Relaxed structures from a DFT study of an adlayer of atomic Br on Al-terminated Al3Ti(110)

They can include metastable forms and reference structures, such as a clean host or a free molecule. Learned potentials proposed many of the starting structures, and made any amorphous part.

A slab (Al66BrTi18), relaxed in rev-vdW-DF2 with the first 48 atoms held:
85
Lattice="10.842 0 0 -2.7105 12.9145 0 0 0 25" pbc="T T F"
Al 1.355 2.152 6
Al 4.066 2.152 6
Al 6.776 2.152 6
Al 9.487 2.152 6
Al -1.355 6.457 6
Al 1.355 6.457 6
Al 4.066 6.457 6
Al 6.776 6.457 6
Al -1.355 10.762 6
Al 1.355 10.762 6
Al 4.066 10.762 6
Al 6.776 10.762 6
Al 0 0 7.355
Ti 2.711 0 7.355
Al 5.421 0 7.355
Ti 8.132 0 7.355
Ti 0 4.305 7.355
Al 2.71 4.305 7.355
Ti 5.421 4.305 7.355
Al 8.132 4.305 7.355
Al 0 8.61 7.355
Ti 2.711 8.61 7.355
Al 5.421 8.61 7.355
Ti 8.131 8.61 7.355
Al 1.355 2.152 8.71
Al 4.066 2.152 8.71
Al 6.776 2.152 8.71
Al 9.487 2.152 8.71
Al -1.355 6.457 8.71
Al 1.355 6.457 8.71
Al 4.066 6.457 8.71
Al 6.776 6.457 8.71
Al -1.355 10.762 8.71
Al 1.355 10.762 8.71
Al 4.066 10.762 8.71
Al 6.776 10.762 8.71
Ti 0 0 10.066
Al 2.711 0 10.066
Ti 5.421 0 10.066
Al 8.132 0 10.066
Al 0 4.305 10.066
Ti 2.71 4.305 10.066
Al 5.421 4.305 10.066
Ti 8.132 4.305 10.066
Ti 0 8.61 10.066
Al 2.711 8.61 10.066
Ti 5.421 8.61 10.066
Al 8.131 8.61 10.066
Al 1.357 2.154 11.41
Al 4.063 2.154 11.41
Al 6.776 2.152 11.406
Al 9.486 2.151 11.407
Al 1.356 6.456 11.407
Al 4.065 6.458 11.406
Al 6.777 6.458 11.406
Al 9.484 6.457 11.406
Al -1.359 10.762 11.41
Al 1.358 10.762 11.41
Al 4.069 10.754 11.4
Al 6.771 10.755 11.4
Ti 2.708 0.002 12.777
Ti 8.129 0.014 12.751
Ti -0.001 4.304 12.783
Ti 5.419 4.316 12.787
Ti 2.702 8.603 12.767
Ti 8.136 8.605 12.767
Al 5.419 8.635 12.916
Al 5.425 0.001 12.987
Al 10.834 0.001 12.984
Al 2.709 4.307 12.965
Al 8.129 4.309 12.966
Al -0.002 8.601 12.959
Al 1.356 2.154 14.065
Al 4.062 2.155 14.066
Al 6.776 2.156 14.061
Al 9.481 2.155 14.062
Al 1.355 6.462 14.06
Al 4.061 6.473 14.06
Al 6.775 6.474 14.061
Al 9.483 6.462 14.059
Al 4.015 10.737 14.105
Al 6.821 10.737 14.104
Al -1.343 10.752 14.058
Al 1.337 10.752 14.059
Br 5.42 10.794 16.246

A slab (Al66Br4Ti18), relaxed in rev-vdW-DF2 with the first 48 atoms held:
88
Lattice="10.842 0 0 -2.7105 12.9145 0 0 0 25" pbc="T T F"
Al 1.355 2.152 6
Al 4.066 2.152 6
Al 6.776 2.152 6
Al 9.487 2.152 6
Al -1.355 6.457 6
Al 1.355 6.457 6
Al 4.066 6.457 6
Al 6.776 6.457 6
Al -1.355 10.762 6
Al 1.355 10.762 6
Al 4.066 10.762 6
Al 6.776 10.762 6
Al 0 0 7.355
Ti 2.711 0 7.355
Al 5.421 0 7.355
Ti 8.132 0 7.355
Ti 0 4.305 7.355
Al 2.71 4.305 7.355
Ti 5.421 4.305 7.355
Al 8.132 4.305 7.355
Al 0 8.61 7.355
Ti 2.711 8.61 7.355
Al 5.421 8.61 7.355
Ti 8.131 8.61 7.355
Al 1.355 2.152 8.71
Al 4.066 2.152 8.71
Al 6.776 2.152 8.71
Al 9.487 2.152 8.71
Al -1.355 6.457 8.71
Al 1.355 6.457 8.71
Al 4.066 6.457 8.71
Al 6.776 6.457 8.71
Al -1.355 10.762 8.71
Al 1.355 10.762 8.71
Al 4.066 10.762 8.71
Al 6.776 10.762 8.71
Ti 0 0 10.066
Al 2.711 0 10.066
Ti 5.421 0 10.066
Al 8.132 0 10.066
Al 0 4.305 10.066
Ti 2.71 4.305 10.066
Al 5.421 4.305 10.066
Ti 8.132 4.305 10.066
Ti 0 8.61 10.066
Al 2.711 8.61 10.066
Ti 5.421 8.61 10.066
Al 8.131 8.61 10.066
Al 1.359 2.158 11.398
Al 4.058 2.157 11.399
Al 6.768 2.153 11.407
Al 9.491 2.15 11.408
Al 1.354 6.447 11.396
Al 4.062 6.452 11.396
Al 6.774 6.453 11.396
Al 9.484 6.451 11.396
Al -1.362 10.762 11.409
Al 1.358 10.762 11.409
Al 4.068 10.754 11.401
Al 6.769 10.755 11.399
Ti -0.013 4.301 12.739
Ti 5.422 4.314 12.743
Ti 2.696 8.607 12.738
Ti 8.133 8.618 12.738
Ti 8.125 0.022 12.76
Ti -0.005 12.907 12.76
Al 2.704 4.3 12.884
Al 8.125 4.337 12.913
Al 5.416 0.007 13.014
Al 10.835 0.007 13.01
Al -0.006 8.598 13.003
Al 5.415 8.635 12.955
Al 1.289 2.211 14.091
Al 4.12 2.215 14.095
Al 6.785 2.191 14.061
Al 9.462 2.19 14.061
Al -1.334 6.419 14.099
Al 1.318 6.409 14.097
Al 4.087 6.423 14.098
Al 6.741 6.432 14.098
Al 1.337 10.748 14.066
Al 4.007 10.739 14.111
Al 6.819 10.742 14.111
Al -1.351 10.75 14.065
Br 2.703 2.075 16.206
Br 2.706 6.463 16.239
Br 8.124 6.52 16.245
Br 5.414 10.767 16.245

A slab (Al66Br4Ti18), relaxed in rev-vdW-DF2 with the first 48 atoms held:
88
Lattice="10.842 0 0 -2.7105 12.9145 0 0 0 25" pbc="T T F"
Al 1.355 2.152 6
Al 4.066 2.152 6
Al 6.776 2.152 6
Al 9.487 2.152 6
Al -1.355 6.457 6
Al 1.355 6.457 6
Al 4.066 6.457 6
Al 6.776 6.457 6
Al -1.355 10.762 6
Al 1.355 10.762 6
Al 4.066 10.762 6
Al 6.776 10.762 6
Al 0 0 7.355
Ti 2.711 0 7.355
Al 5.421 0 7.355
Ti 8.132 0 7.355
Ti 0 4.305 7.355
Al 2.71 4.305 7.355
Ti 5.421 4.305 7.355
Al 8.132 4.305 7.355
Al 0 8.61 7.355
Ti 2.711 8.61 7.355
Al 5.421 8.61 7.355
Ti 8.131 8.61 7.355
Al 1.355 2.152 8.71
Al 4.066 2.152 8.71
Al 6.776 2.152 8.71
Al 9.487 2.152 8.71
Al -1.355 6.457 8.71
Al 1.355 6.457 8.71
Al 4.066 6.457 8.71
Al 6.776 6.457 8.71
Al -1.355 10.762 8.71
Al 1.355 10.762 8.71
Al 4.066 10.762 8.71
Al 6.776 10.762 8.71
Ti 0 0 10.066
Al 2.711 0 10.066
Ti 5.421 0 10.066
Al 8.132 0 10.066
Al 0 4.305 10.066
Ti 2.71 4.305 10.066
Al 5.421 4.305 10.066
Ti 8.132 4.305 10.066
Ti 0 8.61 10.066
Al 2.711 8.61 10.066
Ti 5.421 8.61 10.066
Al 8.131 8.61 10.066
Al 1.349 2.145 11.392
Al 4.064 2.149 11.41
Al 9.491 2.146 11.398
Al 6.781 2.151 11.414
Al -1.355 6.463 11.395
Al 1.355 6.464 11.395
Al 4.065 6.462 11.398
Al 6.777 6.462 11.397
Al -1.352 10.758 11.395
Al 1.351 10.756 11.395
Al 4.06 10.763 11.407
Al 6.782 10.765 11.405
Ti 2.717 8.615 12.735
Ti 8.123 8.627 12.74
Ti 0.008 12.912 12.741
Ti -0.001 4.312 12.758
Ti 5.42 4.293 12.755
Ti 5.412 12.897 12.769
Al 0.005 0.017 12.934
Al -0.001 8.624 12.878
Al 5.42 8.586 12.91
Al 2.706 4.311 13.028
Al 8.133 4.306 13.029
Al 2.705 12.899 12.985
Al 1.409 2.115 14.093
Al 4.083 2.138 14.067
Al 6.755 2.134 14.07
Al 9.425 2.108 14.102
Al 1.388 6.524 14.089
Al 4.035 6.509 14.095
Al 6.806 6.507 14.096
Al 9.45 6.523 14.09
Al -1.413 10.728 14.095
Al 1.411 10.715 14.095
Al 4.079 10.734 14.055
Al 6.758 10.742 14.057
Br 0.005 2.214 16.218
Br 5.419 6.391 16.24
Br -0.002 6.462 16.226
Br -0.002 10.796 16.216

A slab (Al66Br4Ti18), relaxed in rev-vdW-DF2 with the first 48 atoms held:
88
Lattice="10.842 0 0 -2.7105 12.9145 0 0 0 25" pbc="T T F"
Al 1.355 2.152 6
Al 4.066 2.152 6
Al 6.776 2.152 6
Al 9.487 2.152 6
Al -1.355 6.457 6
Al 1.355 6.457 6
Al 4.066 6.457 6
Al 6.776 6.457 6
Al -1.355 10.762 6
Al 1.355 10.762 6
Al 4.066 10.762 6
Al 6.776 10.762 6
Al 0 0 7.355
Ti 2.711 0 7.355
Al 5.421 0 7.355
Ti 8.132 0 7.355
Ti 0 4.305 7.355
Al 2.71 4.305 7.355
Ti 5.421 4.305 7.355
Al 8.132 4.305 7.355
Al 0 8.61 7.355
Ti 2.711 8.61 7.355
Al 5.421 8.61 7.355
Ti 8.131 8.61 7.355
Al 1.355 2.152 8.71
Al 4.066 2.152 8.71
Al 6.776 2.152 8.71
Al 9.487 2.152 8.71
Al -1.355 6.457 8.71
Al 1.355 6.457 8.71
Al 4.066 6.457 8.71
Al 6.776 6.457 8.71
Al -1.355 10.762 8.71
Al 1.355 10.762 8.71
Al 4.066 10.762 8.71
Al 6.776 10.762 8.71
Ti 0 0 10.066
Al 2.711 0 10.066
Ti 5.421 0 10.066
Al 8.132 0 10.066
Al 0 4.305 10.066
Ti 2.71 4.305 10.066
Al 5.421 4.305 10.066
Ti 8.132 4.305 10.066
Ti 0 8.61 10.066
Al 2.711 8.61 10.066
Ti 5.421 8.61 10.066
Al 8.131 8.61 10.066
Al 1.348 2.154 11.405
Al 4.069 2.15 11.404
Al 6.778 2.156 11.397
Al 9.481 2.16 11.398
Al 6.776 6.449 11.398
Al 1.353 6.452 11.396
Al 4.065 6.451 11.395
Al 9.482 6.451 11.398
Al -1.354 10.762 11.413
Al 1.358 10.768 11.398
Al 4.057 10.77 11.393
Al 6.773 10.766 11.41
Ti 8.135 0.001 12.742
Ti -0.002 4.303 12.738
Ti 5.408 4.289 12.741
Ti 2.695 0.017 12.768
Ti 2.704 8.609 12.758
Ti 8.124 8.616 12.757
Al 2.702 4.328 12.903
Al 8.125 4.293 12.884
Al 2.711 12.896 12.932
Al 10.83 0.017 12.988
Al -0.004 8.609 13.027
Al 5.411 8.607 13.029
Al 1.359 2.183 14.054
Al 4.042 2.175 14.056
Al 6.714 2.185 14.096
Al 9.532 2.199 14.099
Al -1.33 6.395 14.092
Al 1.316 6.407 14.097
Al 4.086 6.405 14.098
Al 6.731 6.391 14.092
Al -1.383 10.78 14.068
Al 1.287 10.809 14.1
Al 4.114 10.801 14.096
Al 6.787 10.777 14.067
Br 8.119 2.125 16.221
Br 2.703 6.473 16.242
Br 8.121 6.514 16.226
Br 2.708 10.694 16.217

A slab (Al66Br4Ti18), relaxed in rev-vdW-DF2 with the first 48 atoms held:
88
Lattice="10.842 0 0 -2.7105 12.9145 0 0 0 25" pbc="T T F"
Al 1.355 2.152 6
Al 4.066 2.152 6
Al 6.776 2.152 6
Al 9.487 2.152 6
Al -1.355 6.457 6
Al 1.355 6.457 6
Al 4.066 6.457 6
Al 6.776 6.457 6
Al -1.355 10.762 6
Al 1.355 10.762 6
Al 4.066 10.762 6
Al 6.776 10.762 6
Al 0 0 7.355
Ti 2.711 0 7.355
Al 5.421 0 7.355
Ti 8.132 0 7.355
Ti 0 4.305 7.355
Al 2.71 4.305 7.355
Ti 5.421 4.305 7.355
Al 8.132 4.305 7.355
Al 0 8.61 7.355
Ti 2.711 8.61 7.355
Al 5.421 8.61 7.355
Ti 8.131 8.61 7.355
Al 1.355 2.152 8.71
Al 4.066 2.152 8.71
Al 6.776 2.152 8.71
Al 9.487 2.152 8.71
Al -1.355 6.457 8.71
Al 1.355 6.457 8.71
Al 4.066 6.457 8.71
Al 6.776 6.457 8.71
Al -1.355 10.762 8.71
Al 1.355 10.762 8.71
Al 4.066 10.762 8.71
Al 6.776 10.762 8.71
Ti 0 0 10.066
Al 2.711 0 10.066
Ti 5.421 0 10.066
Al 8.132 0 10.066
Al 0 4.305 10.066
Ti 2.71 4.305 10.066
Al 5.421 4.305 10.066
Ti 8.132 4.305 10.066
Ti 0 8.61 10.066
Al 2.711 8.61 10.066
Ti 5.421 8.61 10.066
Al 8.131 8.61 10.066
Al 1.359 2.156 11.396
Al 4.062 2.161 11.397
Al 6.771 2.154 11.405
Al 9.492 2.151 11.405
Al 1.356 6.449 11.398
Al -1.355 6.45 11.395
Al 4.063 6.45 11.397
Al 6.776 6.452 11.395
Al -1.362 10.771 11.393
Al 1.354 10.766 11.41
Al 4.069 10.763 11.413
Al 6.78 10.768 11.398
Ti 2.721 0.002 12.741
Ti -0.007 4.289 12.74
Ti 5.426 4.303 12.737
Ti 8.124 0.018 12.769
Ti 2.71 8.614 12.757
Ti 8.132 8.609 12.758
Al 2.711 4.293 12.887
Al 8.13 4.327 12.903
Al -2.703 12.897 12.933
Al 5.416 0.017 12.988
Al -0.003 8.607 13.031
Al 5.424 8.609 13.028
Al 1.302 2.185 14.096
Al 4.121 2.199 14.097
Al 6.789 2.184 14.054
Al 9.472 2.175 14.056
Al -1.325 6.404 14.096
Al 1.32 6.391 14.092
Al 4.101 6.395 14.091
Al 6.746 6.407 14.097
Al -1.296 10.802 14.095
Al 1.376 10.777 14.067
Al 4.047 10.78 14.069
Al 6.718 10.809 14.101
Br 2.708 2.125 16.22
Br 2.711 6.512 16.226
Br 8.135 6.469 16.24
Br 8.139 10.694 16.216

A slab (Al66Br6Ti18), relaxed in rev-vdW-DF2 with the first 48 atoms held:
90
Lattice="10.842 0 0 -2.7105 12.9145 0 0 0 25" pbc="T T F"
Al 1.355 2.152 6
Al 4.066 2.152 6
Al 6.776 2.152 6
Al 9.487 2.152 6
Al -1.355 6.457 6
Al 1.355 6.457 6
Al 4.066 6.457 6
Al 6.776 6.457 6
Al -1.355 10.762 6
Al 1.355 10.762 6
Al 4.066 10.762 6
Al 6.776 10.762 6
Al 0 0 7.355
Ti 2.711 0 7.355
Al 5.421 0 7.355
Ti 8.132 0 7.355
Ti 0 4.305 7.355
Al 2.71 4.305 7.355
Ti 5.421 4.305 7.355
Al 8.132 4.305 7.355
Al 0 8.61 7.355
Ti 2.711 8.61 7.355
Al 5.421 8.61 7.355
Ti 8.131 8.61 7.355
Al 1.355 2.152 8.71
Al 4.066 2.152 8.71
Al 6.776 2.152 8.71
Al 9.487 2.152 8.71
Al -1.355 6.457 8.71
Al 1.355 6.457 8.71
Al 4.066 6.457 8.71
Al 6.776 6.457 8.71
Al -1.355 10.762 8.71
Al 1.355 10.762 8.71
Al 4.066 10.762 8.71
Al 6.776 10.762 8.71
Ti 0 0 10.066
Al 2.711 0 10.066
Ti 5.421 0 10.066
Al 8.132 0 10.066
Al 0 4.305 10.066
Ti 2.71 4.305 10.066
Al 5.421 4.305 10.066
Ti 8.132 4.305 10.066
Ti 0 8.61 10.066
Al 2.711 8.61 10.066
Ti 5.421 8.61 10.066
Al 8.131 8.61 10.066
Al 1.352 2.142 11.395
Al 4.066 2.14 11.394
Al 6.773 2.142 11.395
Al 9.487 2.14 11.395
Al -1.355 6.465 11.396
Al 1.354 6.464 11.397
Al 4.065 6.465 11.396
Al 6.775 6.464 11.397
Al -1.357 10.756 11.391
Al 1.353 10.758 11.392
Al 4.064 10.756 11.391
Al 6.774 10.758 11.392
Ti 2.704 8.624 12.727
Ti 8.124 8.624 12.727
Ti -0.008 12.91 12.726
Ti 5.413 12.91 12.726
Ti -0.006 4.306 12.769
Ti 5.414 4.306 12.768
Al 5.414 0.014 12.944
Al 10.835 0.014 12.944
Al -0.007 8.62 12.883
Al 5.414 8.619 12.883
Al 2.704 4.313 13.06
Al 8.125 4.313 13.06
Al 1.377 2.111 14.104
Al 4.025 2.113 14.103
Al 6.796 2.112 14.105
Al 9.445 2.112 14.104
Al 1.382 6.54 14.088
Al 4.018 6.537 14.084
Al 6.801 6.539 14.089
Al 9.438 6.539 14.085
Al -1.398 10.723 14.088
Al 1.376 10.721 14.09
Al 4.022 10.723 14.087
Al 6.798 10.721 14.089
Br -0.011 2.136 16.247
Br -0.014 6.38 16.209
Br 5.408 6.378 16.211
Br -0.01 10.84 16.223
Br 5.411 10.841 16.222
Br 5.412 2.135 16.25

A slab (Al66Br6Ti18), relaxed in rev-vdW-DF2 with the first 48 atoms held:
90
Lattice="10.842 0 0 -2.7105 12.9145 0 0 0 25" pbc="T T F"
Al 1.355 2.152 6
Al 4.066 2.152 6
Al 6.776 2.152 6
Al 9.487 2.152 6
Al -1.355 6.457 6
Al 1.355 6.457 6
Al 4.066 6.457 6
Al 6.776 6.457 6
Al -1.355 10.762 6
Al 1.355 10.762 6
Al 4.066 10.762 6
Al 6.776 10.762 6
Al 0 0 7.355
Ti 2.711 0 7.355
Al 5.421 0 7.355
Ti 8.132 0 7.355
Ti 0 4.305 7.355
Al 2.71 4.305 7.355
Ti 5.421 4.305 7.355
Al 8.132 4.305 7.355
Al 0 8.61 7.355
Ti 2.711 8.61 7.355
Al 5.421 8.61 7.355
Ti 8.131 8.61 7.355
Al 1.355 2.152 8.71
Al 4.066 2.152 8.71
Al 6.776 2.152 8.71
Al 9.487 2.152 8.71
Al -1.355 6.457 8.71
Al 1.355 6.457 8.71
Al 4.066 6.457 8.71
Al 6.776 6.457 8.71
Al -1.355 10.762 8.71
Al 1.355 10.762 8.71
Al 4.066 10.762 8.71
Al 6.776 10.762 8.71
Ti 0 0 10.066
Al 2.711 0 10.066
Ti 5.421 0 10.066
Al 8.132 0 10.066
Al 0 4.305 10.066
Ti 2.71 4.305 10.066
Al 5.421 4.305 10.066
Ti 8.132 4.305 10.066
Ti 0 8.61 10.066
Al 2.711 8.61 10.066
Ti 5.421 8.61 10.066
Al 8.131 8.61 10.066
Al 1.355 2.144 11.395
Al 4.068 2.145 11.395
Al 6.776 2.144 11.394
Al 9.489 2.145 11.394
Al 1.357 6.45 11.394
Al 4.065 6.449 11.395
Al 6.778 6.45 11.394
Al 9.486 6.449 11.395
Al -1.353 10.755 11.395
Al 1.355 10.754 11.394
Al 4.068 10.755 11.395
Al 6.776 10.754 11.394
Ti 2.711 0.01 12.734
Ti 8.133 0.01 12.734
Ti 0.001 4.315 12.734
Ti 5.422 4.315 12.734
Ti 2.711 8.62 12.734
Ti 8.132 8.62 12.734
Al 0.002 0.026 12.966
Al 5.423 0.026 12.966
Al 2.713 4.331 12.966
Al 8.134 4.332 12.966
Al 0.002 8.636 12.966
Al 5.423 8.636 12.966
Al 1.386 2.146 14.104
Al 4.038 2.145 14.105
Al 6.808 2.146 14.103
Al 9.461 2.146 14.105
Al -1.325 6.451 14.105
Al 1.328 6.451 14.104
Al 4.097 6.451 14.105
Al 6.75 6.451 14.106
Al -1.382 10.755 14.106
Al 1.386 10.755 14.104
Al 4.039 10.755 14.106
Al 6.807 10.756 14.104
Br 5.425 2.201 16.249
Br 2.717 6.505 16.25
Br 0.004 10.81 16.25
Br 0.005 2.198 16.251
Br 8.136 6.504 16.251
Br 5.424 10.809 16.25

A slab (Al66Br6Ti18), relaxed in rev-vdW-DF2 with the first 48 atoms held:
90
Lattice="10.842 0 0 -2.7105 12.9145 0 0 0 25" pbc="T T F"
Al 1.355 2.152 6
Al 4.066 2.152 6
Al 6.776 2.152 6
Al 9.487 2.152 6
Al -1.355 6.457 6
Al 1.355 6.457 6
Al 4.066 6.457 6
Al 6.776 6.457 6
Al -1.355 10.762 6
Al 1.355 10.762 6
Al 4.066 10.762 6
Al 6.776 10.762 6
Al 0 0 7.355
Ti 2.711 0 7.355
Al 5.421 0 7.355
Ti 8.132 0 7.355
Ti 0 4.305 7.355
Al 2.71 4.305 7.355
Ti 5.421 4.305 7.355
Al 8.132 4.305 7.355
Al 0 8.61 7.355
Ti 2.711 8.61 7.355
Al 5.421 8.61 7.355
Ti 8.131 8.61 7.355
Al 1.355 2.152 8.71
Al 4.066 2.152 8.71
Al 6.776 2.152 8.71
Al 9.487 2.152 8.71
Al -1.355 6.457 8.71
Al 1.355 6.457 8.71
Al 4.066 6.457 8.71
Al 6.776 6.457 8.71
Al -1.355 10.762 8.71
Al 1.355 10.762 8.71
Al 4.066 10.762 8.71
Al 6.776 10.762 8.71
Ti 0 0 10.066
Al 2.711 0 10.066
Ti 5.421 0 10.066
Al 8.132 0 10.066
Al 0 4.305 10.066
Ti 2.71 4.305 10.066
Al 5.421 4.305 10.066
Ti 8.132 4.305 10.066
Ti 0 8.61 10.066
Al 2.711 8.61 10.066
Ti 5.421 8.61 10.066
Al 8.131 8.61 10.066
Al 1.355 2.145 11.397
Al 4.066 2.144 11.397
Al 6.776 2.145 11.397
Al 9.487 2.144 11.397
Al -1.354 6.468 11.395
Al 1.353 6.468 11.395
Al 4.067 6.467 11.395
Al 6.774 6.468 11.395
Al -1.355 10.767 11.392
Al 1.356 10.767 11.391
Al 4.066 10.767 11.392
Al 6.777 10.767 11.391
Ti 2.712 8.614 12.725
Ti 8.133 8.614 12.725
Ti 0 12.9 12.728
Ti 5.421 12.9 12.727
Ti 0 4.302 12.768
Ti 5.421 4.301 12.769
Al 0.001 8.596 12.943
Al 5.422 8.596 12.944
Al 2.711 12.904 12.883
Al 8.132 12.903 12.882
Al 2.711 4.296 13.06
Al 8.132 4.296 13.06
Al 1.392 2.069 14.087
Al 4.028 2.07 14.088
Al 6.814 2.069 14.087
Al 9.45 2.07 14.088
Al 1.387 6.498 14.104
Al 4.035 6.499 14.103
Al 6.809 6.499 14.103
Al 9.456 6.499 14.103
Al -1.323 10.802 14.091
Al 1.324 10.802 14.09
Al 4.097 10.802 14.091
Al 6.745 10.801 14.09
Br 0.001 2.224 16.212
Br 5.422 2.227 16.21
Br 0 6.472 16.247
Br 5.422 6.47 16.247
Br 2.708 10.697 16.225
Br 8.13 10.697 16.225

A slab (Al66Br8Ti18), relaxed in rev-vdW-DF2 with the first 48 atoms held:
92
Lattice="10.842 0 0 -2.7105 12.9145 0 0 0 25" pbc="T T F"
Al 1.355 2.152 6
Al 4.066 2.152 6
Al 6.776 2.152 6
Al 9.487 2.152 6
Al -1.355 6.457 6
Al 1.355 6.457 6
Al 4.066 6.457 6
Al 6.776 6.457 6
Al -1.355 10.762 6
Al 1.355 10.762 6
Al 4.066 10.762 6
Al 6.776 10.762 6
Al 0 0 7.355
Ti 2.711 0 7.355
Al 5.421 0 7.355
Ti 8.132 0 7.355
Ti 0 4.305 7.355
Al 2.71 4.305 7.355
Ti 5.421 4.305 7.355
Al 8.132 4.305 7.355
Al 0 8.61 7.355
Ti 2.711 8.61 7.355
Al 5.421 8.61 7.355
Ti 8.131 8.61 7.355
Al 1.355 2.152 8.71
Al 4.066 2.152 8.71
Al 6.776 2.152 8.71
Al 9.487 2.152 8.71
Al -1.355 6.457 8.71
Al 1.355 6.457 8.71
Al 4.066 6.457 8.71
Al 6.776 6.457 8.71
Al -1.355 10.762 8.71
Al 1.355 10.762 8.71
Al 4.066 10.762 8.71
Al 6.776 10.762 8.71
Ti 0 0 10.066
Al 2.711 0 10.066
Ti 5.421 0 10.066
Al 8.132 0 10.066
Al 0 4.305 10.066
Ti 2.71 4.305 10.066
Al 5.421 4.305 10.066
Ti 8.132 4.305 10.066
Ti 0 8.61 10.066
Al 2.711 8.61 10.066
Ti 5.421 8.61 10.066
Al 8.131 8.61 10.066
Al 1.362 2.145 11.394
Al 4.073 2.143 11.395
Al 6.78 2.142 11.389
Al 9.498 2.143 11.39
Al -1.357 6.475 11.397
Al 1.337 6.467 11.363
Al 4.062 6.461 11.427
Al 6.792 6.48 11.375
Al 1.371 10.746 11.37
Al 4.058 10.744 11.399
Al -1.354 10.758 11.424
Al 6.76 10.75 11.365
Ti 2.722 0.01 12.715
Ti 8.143 0.021 12.715
Ti 0.018 4.274 12.748
Ti 5.434 4.301 12.743
Ti 2.699 8.617 12.807
Ti 8.117 8.636 12.812
Al 0.011 0.014 12.903
Al 5.442 0.016 12.914
Al -0.018 8.621 12.914
Al 5.4 8.616 12.923
Al 2.733 4.31 13.006
Al 8.151 4.319 13.024
Al 6.703 6.397 14.001
Al 1.419 6.485 14.012
Al 6.834 10.779 14.033
Al 1.267 10.877 13.981
Al 1.397 2.093 14.115
Al 4.04 2.104 14.103
Al 6.822 2.12 14.096
Al 9.472 2.121 14.111
Al -1.322 6.46 14.079
Al 4.136 10.827 14.092
Al 4.071 6.451 14.23
Al -1.35 10.821 14.232
Br 7.868 7.679 15.749
Br 2.487 9.65 15.728
Br 0.225 6.085 16.127
Br -0.006 2.025 16.242
Br 5.444 2.169 16.221
Br 5.732 11.079 16.199
Br 4.16 6.332 16.583
Br -1.195 10.9 16.581

A slab (Al66Br8Ti18), relaxed in rev-vdW-DF2 with the first 48 atoms held:
92
Lattice="10.842 0 0 -2.7105 12.9145 0 0 0 25" pbc="T T F"
Al 1.355 2.152 6
Al 4.066 2.152 6
Al 6.776 2.152 6
Al 9.487 2.152 6
Al -1.355 6.457 6
Al 1.355 6.457 6
Al 4.066 6.457 6
Al 6.776 6.457 6
Al -1.355 10.762 6
Al 1.355 10.762 6
Al 4.066 10.762 6
Al 6.776 10.762 6
Al 0 0 7.355
Ti 2.711 0 7.355
Al 5.421 0 7.355
Ti 8.132 0 7.355
Ti 0 4.305 7.355
Al 2.71 4.305 7.355
Ti 5.421 4.305 7.355
Al 8.132 4.305 7.355
Al 0 8.61 7.355
Ti 2.711 8.61 7.355
Al 5.421 8.61 7.355
Ti 8.131 8.61 7.355
Al 1.355 2.152 8.71
Al 4.066 2.152 8.71
Al 6.776 2.152 8.71
Al 9.487 2.152 8.71
Al -1.355 6.457 8.71
Al 1.355 6.457 8.71
Al 4.066 6.457 8.71
Al 6.776 6.457 8.71
Al -1.355 10.762 8.71
Al 1.355 10.762 8.71
Al 4.066 10.762 8.71
Al 6.776 10.762 8.71
Ti 0 0 10.066
Al 2.711 0 10.066
Ti 5.421 0 10.066
Al 8.132 0 10.066
Al 0 4.305 10.066
Ti 2.71 4.305 10.066
Al 5.421 4.305 10.066
Ti 8.132 4.305 10.066
Ti 0 8.61 10.066
Al 2.711 8.61 10.066
Ti 5.421 8.61 10.066
Al 8.131 8.61 10.066
Al 1.361 2.135 11.395
Al 4.051 2.136 11.371
Al 6.775 2.149 11.424
Al 9.502 2.144 11.365
Al 1.352 6.444 11.385
Al 4.056 6.448 11.395
Al 9.478 6.448 11.386
Al 6.767 6.451 11.4
Al -1.352 10.766 11.428
Al 1.373 10.772 11.364
Al 4.067 10.778 11.396
Al 6.76 10.781 11.375
Ti -0.014 4.331 12.722
Ti 5.405 4.312 12.71
Ti 2.691 8.575 12.747
Ti 8.118 8.606 12.749
Ti 2.723 0.007 12.808
Ti 8.145 0.026 12.812
Al 0.02 0.005 12.921
Al 5.441 0.013 12.923
Al 2.689 4.312 12.901
Al 8.116 4.324 12.909
Al -0.023 8.624 12.999
Al 5.4 8.614 13.028
Al 9.424 2.165 14.025
Al 4.155 2.268 13.983
Al 6.845 10.7 14.001
Al 1.294 10.799 14.011
Al 1.295 2.209 14.083
Al -1.339 6.432 14.092
Al 1.321 6.427 14.109
Al 4.081 6.4 14.116
Al 6.716 6.397 14.104
Al 4.036 10.76 14.072
Al 6.769 2.215 14.233
Al -1.362 10.758 14.234
Br 2.945 1.048 15.742
Br 5.676 11.977 15.753
Br 2.491 10.309 16.107
Br -0.285 2.532 16.169
Br 2.678 6.251 16.249
Br 8.132 6.522 16.208
Br 6.648 2.315 16.584
Br -1.445 10.642 16.587
